Relaxed structures from a DFT study of one Cr atom on free-standing pristine monolayer 1H-MoTe2

They can include metastable forms and reference structures, such as a clean host or a free molecule. Learned potentials proposed many of the starting structures, and made any amorphous part.

A slab (CrMo21Te42, net moment 4 μB), relaxed in r2SCAN+rVV10:
64
Lattice="15.928 3.0653 0 -10.6187 12.2614 0 0 0 18" pbc="T T F"
Te 1.76 1.02 6.229
Te 5.311 1.021 6.205
Te -3.544 4.094 6.203
Te -0.006 4.076 6.224
Te 3.534 4.091 6.199
Te 7.075 4.086 6.196
Te 10.614 4.085 6.201
Te 14.159 4.085 6.23
Te 1.76 7.146 6.206
Te -5.316 7.163 6.208
Te -1.775 7.151 6.212
Te 5.305 7.155 6.197
Te 8.848 7.154 6.196
Te -7.092 10.227 6.222
Te -3.545 10.221 6.212
Te -0.001 10.218 6.214
Te 3.531 10.214 6.203
Te 7.078 10.219 6.198
Te -1.764 13.282 6.208
Te 1.778 13.287 6.223
Te 5.306 13.29 6.231
Mo -0.004 2.043 8.035
Mo 7.083 2.045 7.998
Mo 10.619 2.046 8.009
Mo 3.552 2.057 7.993
Mo -1.777 5.108 8.012
Mo 1.768 5.107 8.008
Mo 5.307 5.111 7.993
Mo 8.842 5.11 7.993
Mo 12.367 5.121 7.993
Mo -3.544 8.178 8.007
Mo -0.004 8.171 8.007
Mo 3.531 8.169 7.997
Mo 7.079 8.174 7.993
Mo 10.613 8.18 7.997
Mo -8.851 11.242 8.034
Mo -5.313 11.242 8.011
Mo -1.772 11.241 8.007
Mo 1.769 11.239 8.012
Mo 5.307 11.217 7.993
Mo 8.84 11.242 8.008
Mo 3.535 14.305 8.034
Te 1.785 1.033 9.831
Te 5.317 1.031 9.799
Te -0.003 4.099 9.815
Te 3.548 4.095 9.798
Te 7.076 4.091 9.79
Te 10.604 4.096 9.797
Te 14.136 4.098 9.831
Te -5.315 7.153 9.799
Te -1.776 7.155 9.804
Te 1.768 7.151 9.801
Te 5.309 7.152 9.789
Te 8.843 7.152 9.79
Te 12.372 7.16 9.801
Te -7.073 10.213 9.816
Te -3.541 10.22 9.804
Te -0.004 10.215 9.803
Te 3.537 10.203 9.8
Te 7.075 10.204 9.798
Te -1.773 13.286 9.801
Te 1.757 13.278 9.817
Te 5.306 13.262 9.829
Cr 15.923 3.065 11.804

A slab (CrMo21Te42, net moment 4 μB), relaxed in r2SCAN+rVV10:
64
Lattice="15.928 3.0653 0 -10.6187 12.2614 0 0 0 18" pbc="T T F"
Te 5.305 1.03 6.317
Te 3.541 4.09 6.311
Te 7.077 4.088 6.308
Te 10.622 4.091 6.316
Te -1.777 7.147 6.316
Te 1.769 7.147 6.314
Te -5.311 7.152 6.309
Te 5.308 7.151 6.308
Te 8.85 7.155 6.308
Te 12.384 7.154 6.31
Te -7.087 10.22 6.316
Te -3.547 10.224 6.31
Te -0.005 10.211 6.311
Te 3.538 10.219 6.308
Te 7.075 10.219 6.307
Te -1.764 13.285 6.311
Te 1.775 13.282 6.315
Te 5.309 13.28 6.311
Te 1.756 1.03 6.358
Te -0.002 4.074 6.359
Te 14.169 4.094 6.359
Mo 7.085 2.045 8.106
Mo 10.623 2.044 8.112
Mo 3.559 2.07 8.121
Mo -1.806 5.116 8.121
Mo 1.801 5.117 8.119
Mo 5.308 5.108 8.109
Mo 8.842 5.109 8.104
Mo 12.365 5.135 8.12
Mo -3.545 8.182 8.106
Mo -0.004 8.168 8.112
Mo 3.539 8.178 8.104
Mo 7.078 8.175 8.102
Mo 10.619 8.175 8.109
Mo -8.861 11.21 8.12
Mo -5.314 11.244 8.112
Mo -1.773 11.24 8.105
Mo 1.764 11.233 8.105
Mo 5.307 11.239 8.108
Mo 8.848 11.236 8.104
Mo 3.548 14.272 8.12
Mo -0.001 2.043 8.17
Te 1.826 0.989 9.938
Te 5.326 1.025 9.908
Te 3.559 4.101 9.928
Te 7.08 4.089 9.904
Te 10.599 4.088 9.908
Te 14.099 4.053 9.936
Te -0.001 4.155 9.936
Te -5.313 7.155 9.903
Te -1.783 7.168 9.908
Te 1.778 7.168 9.908
Te 5.311 7.156 9.899
Te 8.843 7.155 9.9
Te 12.366 7.164 9.929
Te -7.073 10.202 9.908
Te -3.542 10.223 9.904
Te -0.006 10.215 9.903
Te 3.537 10.215 9.902
Te 7.078 10.213 9.9
Te -1.767 13.282 9.903
Te 1.761 13.265 9.909
Te 5.308 13.259 9.927
Cr -0.003 2.045 11.693

A slab (CrMo21Te42, net moment 4 μB), relaxed in r2SCAN+rVV10:
64
Lattice="15.928 3.0653 0 -10.6187 12.2614 0 0 0 18" pbc="T T F"
Te 5.31 1.056 6.312
Te -3.541 4.119 6.311
Te -0.007 4.114 6.317
Te 3.539 4.113 6.315
Te 7.078 4.117 6.31
Te 10.619 4.121 6.308
Te 14.153 4.12 6.312
Te -5.317 7.188 6.316
Te -1.777 7.19 6.311
Te 1.766 7.177 6.313
Te 5.308 7.186 6.309
Te 8.845 7.186 6.308
Te 3.545 10.249 6.316
Te 7.079 10.247 6.314
Te -3.544 10.257 6.319
Te 0.005 10.251 6.311
Te -1.772 13.315 6.309
Te 1.773 13.319 6.318
Te 1.767 1.04 6.363
Te -7.093 10.258 6.359
Te 5.321 13.322 6.36
Mo -0.038 2.083 8.122
Mo 3.572 2.084 8.121
Mo 7.078 2.073 8.11
Mo 10.611 2.077 8.105
Mo -1.774 5.149 8.107
Mo 1.766 5.134 8.113
Mo 5.309 5.145 8.105
Mo 8.848 5.142 8.103
Mo 12.387 5.14 8.11
Mo -3.544 8.21 8.113
Mo -0.003 8.207 8.106
Mo 3.535 8.2 8.107
Mo 7.077 8.206 8.109
Mo 10.618 8.203 8.105
Mo 5.317 11.24 8.122
Mo 8.838 11.243 8.122
Mo -5.291 11.298 8.122
Mo -1.763 11.273 8.107
Mo 1.774 11.271 8.113
Mo 3.518 14.363 8.122
Mo -8.85 11.269 8.174
Te 1.768 1.122 9.937
Te 5.328 1.067 9.93
Te -3.543 4.121 9.903
Te -0.013 4.135 9.911
Te 3.548 4.135 9.91
Te 7.081 4.122 9.899
Te 10.612 4.121 9.901
Te 14.135 4.131 9.931
Te -5.303 7.168 9.91
Te -1.772 7.19 9.906
Te 1.764 7.181 9.903
Te 5.307 7.182 9.904
Te 8.848 7.18 9.901
Te -7.023 10.217 9.942
Te 0.003 10.248 9.905
Te 3.53 10.232 9.91
Te 7.078 10.226 9.928
Te -3.522 10.253 9.908
Te -1.769 13.317 9.905
Te 1.75 13.316 9.908
Te 5.249 13.281 9.941
Cr -8.852 11.275 11.692

A slab (CrMo21Te42), relaxed in r2SCAN+rVV10:
64
Lattice="15.928 3.0653 0 -10.6187 12.2614 0 0 0 18" pbc="T T F"
Te -0.001 4.243 7.086
Te -6.948 10.14 7.088
Te 1.631 13.205 7.084
Te -3.528 4.09 7.196
Te 3.531 4.112 7.205
Te 7.057 4.086 7.207
Te 10.598 4.07 7.204
Te -5.294 7.125 7.203
Te 8.859 7.137 7.208
Te -1.787 7.172 7.202
Te 1.783 7.181 7.202
Te 5.316 7.172 7.207
Te -3.518 10.222 7.202
Te -0.011 10.195 7.201
Te 3.529 10.228 7.196
Te 7.102 10.212 7.205
Te -5.316 13.271 7.197
Te -1.805 13.282 7.201
Te 1.773 1.032 7.266
Te 14.144 4.087 7.265
Te 5.312 13.273 7.265
Cr -0.002 0.001 9
Mo 7.051 2.031 9
Mo 3.589 2.078 9.001
Mo -0.005 2.434 9.002
Mo -1.758 5.133 9.001
Mo 1.75 5.144 9.001
Mo 5.295 5.131 9
Mo 8.834 5.087 9
Mo 12.332 5.136 9
Mo -7.041 8.172 9.002
Mo -3.548 8.184 9.001
Mo -0.006 8.164 9
Mo 3.539 8.203 9
Mo 7.103 8.175 9.001
Mo 10.642 8.159 9.001
Mo -8.511 11.049 9.004
Mo -5.298 11.217 9.001
Mo -1.761 11.241 9
Mo 1.741 11.24 8.999
Mo 5.312 11.179 9
Mo 3.203 14.107 8.996
Mo -0.023 14.272 8.999
Te 1.775 1.032 10.736
Te 14.147 4.089 10.735
Te 5.315 13.274 10.736
Te -3.528 4.089 10.805
Te 3.531 4.112 10.796
Te 7.057 4.085 10.793
Te 10.599 4.069 10.795
Te -5.293 7.125 10.8
Te 8.859 7.136 10.794
Te -1.787 7.172 10.799
Te 1.783 7.182 10.799
Te 5.316 7.171 10.794
Te -3.517 10.222 10.799
Te -0.011 10.196 10.798
Te 3.529 10.229 10.803
Te 7.102 10.212 10.796
Te -5.315 13.271 10.805
Te -1.804 13.282 10.797
Te -0.001 4.244 10.916
Te -6.945 10.139 10.916
Te 1.634 13.207 10.912
